Relaxed structures: amorphous Si90B5Zr5 oxide

A learned potential made each cell by melting and quenching, and DFT then relaxed it at 0 K.

A cell of the glass, with its volume free (B2O67Si30Zr2), relaxed in r2SCAN+rVV10:
101
Lattice="11.3484 0 0 0 11.3484 0 0 0 11.3484" pbc="T T T"
Si 10.44 10.859 0.085
O 10.79 1.094 0.327
O 3.743 4.228 0.391
Si 4.944 0.808 0.649
O 11.116 6.177 0.56
O 0.167 9.817 0.643
O 6.785 3.871 0.663
O 2.527 10.017 0.806
O 9.054 10.47 0.827
Si 7.526 2.475 0.945
B 1.383 9.289 0.892
O 6.384 1.368 1.06
O 3.76 1.762 1.18
O 1.5 8.004 1.333
Si 5.841 8.255 1.335
O 6.069 6.682 1.512
O 4.841 10.85 1.562
Si 3.606 3.266 1.698
Si 0.53 6.826 1.849
O 7.136 9.028 1.923
Si 3.631 9.898 2
O 4.437 8.505 2.13
Zr 6.561 5.011 2.229
Si 8.355 10.038 2.233
O 8.512 2.695 2.271
O 10.919 3.843 2.408
O 2.192 3.248 2.493
O 8.529 5.241 2.487
O 1.479 5.688 2.49
O 4.777 3.67 2.761
O 7.758 0.002 2.947
Si 9.376 3.949 2.918
Si 1.029 4.226 3.009
O 10.939 7.358 3.056
O 9.447 9.428 3.254
O 2.87 10.304 3.361
Si 10.573 8.599 4.05
B 7.695 0.719 4.088
O 6.832 1.778 4.17
O 6.352 4.78 4.349
O 0.539 9.513 4.367
O 9.527 3.97 4.56
O 0.848 4.201 4.614
Zr 5.329 2.82 4.693
O 5.048 7.007 4.696
Si 2.112 9.781 4.694
O 7.746 6.914 4.908
O 2.766 8.355 5.094
O 8.448 0.403 5.185
O 4.219 1.268 5.196
Si 6.342 6.155 5.188
Si 10.84 4.015 5.509
O 9.984 8.075 5.485
Si 4.131 7.834 5.758
O 2.38 10.84 5.895
Si 8.559 7.65 6.12
O 5.011 9.12 6.25
O 10.922 2.58 6.263
Si 3.195 0.83 6.36
O 2.173 2.084 6.455
O 5.612 3.385 6.557
O 10.916 5.204 6.635
O 7.669 8.927 6.558
Si 8.054 0.603 6.747
O 6.199 6.042 6.786
O 3.722 6.778 6.91
O 6.638 11.177 7.022
Si 6.305 9.597 7.116
O 7.811 2.124 7.217
Si 0.809 2.267 7.275
O 8.579 6.686 7.458
O 9.309 0.004 7.568
Si 6.623 3.077 7.779
O 3.868 0.706 7.858
O 0.522 0.81 7.964
Si 0.402 5.181 8.04
Si 7.22 5.97 8.047
O 0.988 3.644 8.145
O 1.593 6.292 8.187
O 7.37 4.398 8.384
Si 3.208 6.447 8.398
Si 10.417 0.477 8.628
O 5.972 9.216 8.642
O 5.744 2.353 8.928
O 3.648 5.063 9.143
Si 4.366 1.533 9.176
O 10.114 1.954 9.24
O 10.805 5.481 9.327
O 6.509 6.753 9.279
O 3.922 7.601 9.323
Si 5.494 8.003 9.597
O 3.206 2.574 9.692
O 10.408 10.709 9.808
Si 3.016 4.082 10.276
O 4.711 0.534 10.416
O 1.5 4.522 10.667
Si 9.988 2.24 10.82
Si 11.303 5.006 10.801
O 8.423 2.011 11.063
O 5.66 8.538 11.101
O 10.409 3.728 11.199

A cell of the glass, with its volume free (B2O67Si31Zr), relaxed in r2SCAN+rVV10:
101
Lattice="11.6528 0 0 0 11.6528 0 0 0 11.6528" pbc="T T T"
O 8.144 4.301 0
Si 9.756 4.248 0.103
B 2.723 0.449 0.422
O 7.409 8.644 0.463
Si 4.288 4.681 0.584
O 10.373 2.859 0.668
O 4.039 0.553 0.785
O 8.506 1.148 1.022
Si 10.104 1.299 0.954
O 4.029 3.16 1.045
Si 6.972 0.732 1.076
O 1.788 1.17 1.143
O 10.217 5.436 1.107
O 10.847 9.484 1.069
O 6.803 10.899 1.646
Si 4.466 1.79 1.773
O 4.315 5.578 1.925
Si 7.236 9.375 1.904
O 6.06 1.702 2.025
O 10.626 0.807 2.381
Si 10.26 9.045 2.513
Si 1.944 1.526 2.743
Si 10.318 5.864 2.668
O 8.671 9.335 2.652
O 10.509 7.473 2.77
O 6.096 8.683 2.809
O 3.538 1.618 3.099
O 1.273 2.95 3.077
O 11.571 5.16 3.374
O 1.25 0.283 3.503
O 9.012 5.345 3.502
Si 3.977 5.587 3.507
O 11.037 10.022 3.552
Si 11.311 11.622 3.557
O 2.413 5.296 3.783
Si 1.146 4.31 3.951
O 4.445 7.035 4.057
Si 5.552 8.19 4.249
O 4.754 4.456 4.359
O 10.672 0.615 4.881
Si 8.856 4.98 5.088
O 6.832 7.648 5.088
O 4.832 9.374 5.088
O 7.472 4.242 5.448
O 0.923 3.866 5.51
O 10.013 3.982 5.578
O 8.977 6.389 5.897
Zr 5.63 4.246 6.088
O 8.926 9.032 6.092
O 1.25 0.288 6.23
Si 8.034 7.673 6.168
Si 11.324 0.58 6.347
Si 11.285 3.589 6.476
Si 4.516 9.778 6.619
O 3.688 11.157 6.663
O 11.13 2.051 6.99
O 10.71 10.952 7.096
O 4.814 2.889 7.269
O 5.536 5.79 7.279
Si 9.517 9.914 7.339
Si 2.375 0.13 7.358
O 3.699 8.611 7.404
O 5.915 10 7.381
O 7.423 7.539 7.678
O 11.363 4.488 7.799
O 8.335 10.861 7.867
O 2.639 1.587 7.976
Si 6.311 6.62 8.442
O 10.041 8.848 8.415
Si 3.746 2.642 8.459
Si 6.861 10.711 8.466
O 1.815 10.823 8.521
O 6.34 0.563 8.705
O 2.995 4 8.88
O 2.861 6.58 8.899
Si 3.689 7.954 8.894
O 10.592 6.67 8.959
Si 11.176 5.202 9.222
B 9.791 7.735 9.16
O 5.235 7.541 9.258
O 7.084 5.595 9.437
O 6.9 3.009 9.744
O 4.49 2.047 9.782
Si 2.513 5.26 9.757
O 6.936 9.779 9.794
Si 6.053 1.629 9.875
O 2.944 8.969 9.938
O 0.931 5.264 9.984
Si 1.872 10.204 10.001
O 8.801 7.737 10.118
O 10.213 4.39 10.217
O 0.347 9.818 10.44
Si 6.97 4.423 10.553
Si 8.075 9.076 10.705
O 9.265 10.168 10.822
O 2.382 11.304 11.045
O 6.415 0.87 11.232
O 3.149 5.234 11.241
O 5.662 4.736 11.423
Si 10.778 10.361 11.362
O 10.845 0.325 11.537

A cell of the glass, with its volume free (B2O67Si30Zr2), relaxed in r2SCAN+rVV10:
101
Lattice="11.3162 0 0 0 11.3162 0 0 0 11.3162" pbc="T T T"
O 8.935 7.137 0.386
O 8.127 4.747 0.534
O 0.949 6.399 0.464
Si 2.259 7.34 0.591
O 10.263 9.21 0.945
O 10.712 4.308 1.104
O 2.141 2.245 1.528
O 5.053 5.15 1.473
Zr 6.434 0.138 1.659
Si 9.214 4.373 1.708
O 6.464 9.508 1.822
O 2.454 7.636 2.151
O 8.195 0.688 2.315
O 8.79 2.939 2.25
O 7.024 7.018 2.434
Si 10.266 8.941 2.563
Si 5.787 5.98 2.68
O 9.265 5.418 2.926
Si 7.188 8.566 2.928
B 8.482 1.846 2.978
O 8.739 8.964 3.041
O 5.39 0.826 3.137
Si 1.859 2.329 3.105
O 10.869 7.509 3.107
O 11.11 10.175 3.151
O 4.722 7.034 3.27
O 0.507 1.455 3.386
Si 3.33 7.798 3.478
O 1.675 3.863 3.612
O 6.364 4.815 3.632
O 3.417 9.377 3.824
O 3.16 1.848 3.893
Si 10.208 6.255 3.932
Si 0.17 0.06 4.16
O 8.405 1.918 4.36
O 6.588 8.881 4.413
Si 4.57 1.305 4.452
O 11.211 5.228 4.694
O 2.715 7.039 4.752
O 1.533 10.991 4.897
Si 1.157 4.306 5.087
O 9.296 6.835 5.129
Si 2.953 10.274 5.106
O 10.252 0.254 5.194
O 5.427 2.375 5.301
O 7.693 10.813 5.313
O 4.136 0.033 5.378
B 6.8 9.771 5.435
Si 8.723 0.731 5.454
Zr 6.211 4.218 5.457
O 4.651 5.306 5.746
O 1.122 2.922 6
Si 3.304 6.15 5.975
O 2.08 5.125 6.138
O 7.676 5.19 6.432
O 2.673 9.33 6.355
Si 8.861 6.29 6.591
O 6.044 9.593 6.553
O 8.586 1.437 6.903
O 3.598 7.059 7.269
O 8.47 7.689 7.349
O 10.118 5.635 7.399
Si 1.641 2.912 7.572
Si 3.045 8.52 7.674
O 1.426 1.39 8.119
O 3.161 3.335 8.059
Si 5.695 9.656 8.125
O 0.635 3.924 8.309
Si 9.041 1.81 8.417
O 4.131 9.419 8.45
O 9.406 3.377 8.523
Si 10.498 4.567 8.54
O 1.746 8.261 8.567
O 6.13 11.066 8.734
O 10.278 0.871 8.848
O 6.408 8.382 8.808
Si 7.916 7.849 8.855
O 5.398 2.285 8.984
Si 0.502 0.743 9.289
Si 4.083 3.125 9.402
O 7.85 1.551 9.454
O 8.096 6.327 9.45
O 0.848 10.515 9.528
Si 6.316 1.09 9.605
Si 1.052 8.956 9.834
O 8.637 8.918 9.881
O 10.652 5.242 10.007
O 10.995 8.14 10.037
O 4.569 4.505 10.139
O 3.281 2.217 10.482
O 0.741 1.53 10.692
O 1.546 4.033 11.002
O 6.232 6.448 11.041
Si 9.716 8.376 10.987
Si 7.826 6.124 11.051
O 6.012 0.807 11.163
O 3.567 6.67 11.229
O 1.971 8.745 11.153
Si 1.905 2.483 11.284
Si 0.302 5.014 11.287
Si 4.827 5.659 11.253

A cell of the glass, with its volume free (B2O67Si31Zr), relaxed in r2SCAN+rVV10:
101
Lattice="11.2854 0 0 0 11.2854 0 0 0 11.2854" pbc="T T T"
O 6.221 0.091 0.133
O 8.981 7.035 0.306
O 8.729 2.024 0.403
O 8.285 9.616 0.516
Si 2.369 9.843 0.628
O 0.003 1.848 0.708
O 4.972 4.72 0.755
O 2.017 0.129 0.865
Si 3.362 4.621 1.135
O 3.844 9.504 1.198
Si 8.816 8.284 1.324
O 1.328 8.925 1.431
Si 9.892 1.878 1.491
O 5.868 2.213 1.476
O 2.736 5.957 1.784
Si 5.288 3.622 1.961
O 10.189 8.57 2.112
O 3.684 3.534 2.359
O 7.82 7.732 2.456
O 9.745 0.623 2.566
O 9.826 2.99 2.701
Si 0.402 8.543 2.679
Si 4.211 9.348 2.789
O 6.349 4.24 2.958
O 5.739 8.973 3.093
Si 2.498 6.697 3.232
O 0.916 7.1 3.25
O 3.329 8.098 3.36
O 4.056 10.849 3.42
Si 6.861 8.007 3.705
Si 9.688 1.747 3.798
O 0.636 9.611 3.88
O 6.244 6.587 4.211
O 8.403 4.984 4.313
Si 6.768 5.06 4.263
O 2.928 5.705 4.447
B 4.762 0.076 4.493
O 5.338 1.306 4.574
O 8.306 1.685 4.597
O 10.974 1.774 4.769
O 7.648 8.701 4.93
Si 0.199 9.818 5.413
O 9.882 10.049 5.388
O 6.283 4.162 5.516
O 4.877 10.52 5.586
Zr 6.757 2.232 5.65
O 10.584 5.246 5.745
Si 9.007 4.946 5.798
Si 3.125 5.318 6.018
Si 8.558 9.418 6.049
O 0.885 11.13 6.074
Si 0.341 1.361 6.186
O 3.688 3.767 6.207
O 0.631 8.564 6.333
O 1.557 2.332 6.58
O 8.824 3.5 6.597
O 8.154 6.021 6.633
O 3.907 6.587 6.723
O 7.726 10.587 6.75
O 1.695 5.236 6.755
O 3.678 0.982 7.1
Si 3.072 2.524 7.113
Si 0.16 5.291 7.126
Si 4.334 10.739 7.089
O 9.068 8.373 7.185
O 10.468 1.531 7.321
O 3.558 9.332 7.379
O 6.911 1.551 7.512
Si 9.809 2.926 7.807
Si 8.239 7.121 7.793
Si 3.552 7.752 7.841
O 11.044 6.652 7.892
Si 0.612 8.02 7.862
Si 7.033 0.016 8.022
O 10.959 4.045 8.038
O 6.775 7.722 8.142
O 5.511 10.757 8.199
O 2.053 7.509 8.323
O 3.244 3.127 8.614
O 0.119 9.166 8.892
O 8.801 6.392 9.114
O 9.02 2.701 9.164
O 4.44 7.487 9.166
O 7.797 10.911 9.412
Si 5.975 7.672 9.564
B 0.762 9.875 9.862
O 1.697 1.733 10.057
Si 2.986 2.698 10.149
O 6.658 2.491 10.264
O 2.031 9.539 10.333
O 6.183 9.025 10.391
O 0.112 10.971 10.385
Si 8.18 2.971 10.502
O 6.591 6.475 10.467
Si 8.167 6.085 10.575
O 4.215 1.81 10.726
Si 7.168 10.234 10.778
O 8.306 4.522 10.94
O 2.627 3.971 11.123
Si 0.942 0.854 11.171
Si 5.725 1.614 11.269

A cell of the glass, with its volume free (B2O67Si31Zr), relaxed in r2SCAN+rVV10:
101
Lattice="11.4628 0 0 0 11.4628 0 0 0 11.4628" pbc="T T T"
O 4.167 3.103 0.241
O 2.658 7.449 0.231
O 3.812 9.814 0.381
O 10.886 1.458 0.542
O 5.887 8.248 0.518
O 1.572 2.918 0.584
O 1.263 9.726 0.63
O 8.414 3.379 0.906
Si 7.073 11.276 1.072
O 4.069 5.489 1.338
O 6.793 1.357 1.402
Si 4.951 9.249 1.386
Si 0.635 1.961 1.495
Si 4.558 3.954 1.567
O 8.493 10.755 1.647
O 6.136 3.924 1.813
O 5.901 10.463 1.83
Si 7.28 2.79 1.907
O 1.407 0.621 2
Si 1.073 10.486 2.048
O 10.992 10.274 2.386
O 4.257 8.522 2.656
O 0.098 2.788 2.79
O 3.838 3.267 2.833
Si 9.456 10.121 2.773
O 9.152 8.529 2.976
O 2.034 9.834 3.172
O 7.995 6.137 3.439
O 7.664 2.557 3.46
O 9.855 4.694 3.506
O 1.053 5.119 3.548
Si 11.31 4.05 3.769
Si 3.067 8.729 3.75
B 8.65 5.061 4.037
Si 8.366 7.596 4.023
O 2.215 7.393 4.076
O 9.273 10.922 4.171
Si 4.01 3.679 4.395
O 3.611 5.25 4.504
Si 2.117 5.864 4.543
O 7.146 8.502 4.602
O 5.545 3.499 4.845
Si 7.104 3.089 4.901
O 8.056 4.399 5.098
O 0.047 0.7 5.154
O 2.937 2.821 5.213
O 3.757 9.151 5.151
O 9.265 7.112 5.335
O 11.364 3.657 5.369
O 3.19 11.389 5.446
Si 10.225 11.24 5.454
Zr 1.855 1.273 5.804
O 10.769 9.812 6.014
B 3.662 10.242 5.981
O 6.801 10.789 6.022
O 7.208 1.973 6.062
O 1.541 5.582 6.065
Si 6.954 9.18 6.066
O 9.226 0.443 6.543
Si 7.626 0.558 6.738
Si 0.595 4.394 6.65
O 5.817 8.314 6.809
Si 9.022 7.457 6.884
O 8.283 8.876 6.969
O 1.339 8.884 7.27
O 4.077 10.131 7.298
O 1.26 3.133 7.44
O 10.541 7.672 7.542
Si 11.263 9.396 7.502
O 1.997 0.776 7.708
O 11.072 5.109 7.729
O 8.33 6.326 7.816
Si 4.695 8.735 7.884
O 3.507 7.621 7.974
O 7.272 0.466 8.315
Si 2.071 8.147 8.501
Si 1.544 1.996 8.627
Si 11.095 6.466 8.611
O 10.859 10.053 8.816
O 1.105 6.924 9.021
O 5.368 8.829 9.362
O 0.261 1.601 9.47
Si 8.373 6.217 9.463
O 2.67 2.566 9.619
O 2.328 9.155 9.735
Si 7.717 0.731 9.843
O 9.978 6.415 9.777
O 9.314 0.605 10.073
O 7.869 4.829 10.082
O 7.393 7.33 10.07
O 7.339 2.286 10.194
O 9.86 3.154 10.244
Si 10.472 1.651 10.448
O 4.811 6.48 10.439
Si 5.872 7.725 10.45
Si 8.346 3.439 10.737
O 2.615 4.967 10.707
O 7.02 11.168 10.904
Si 2.728 3.366 11.008
Si 2.489 9.035 11.326
Si 3.534 6.122 11.396
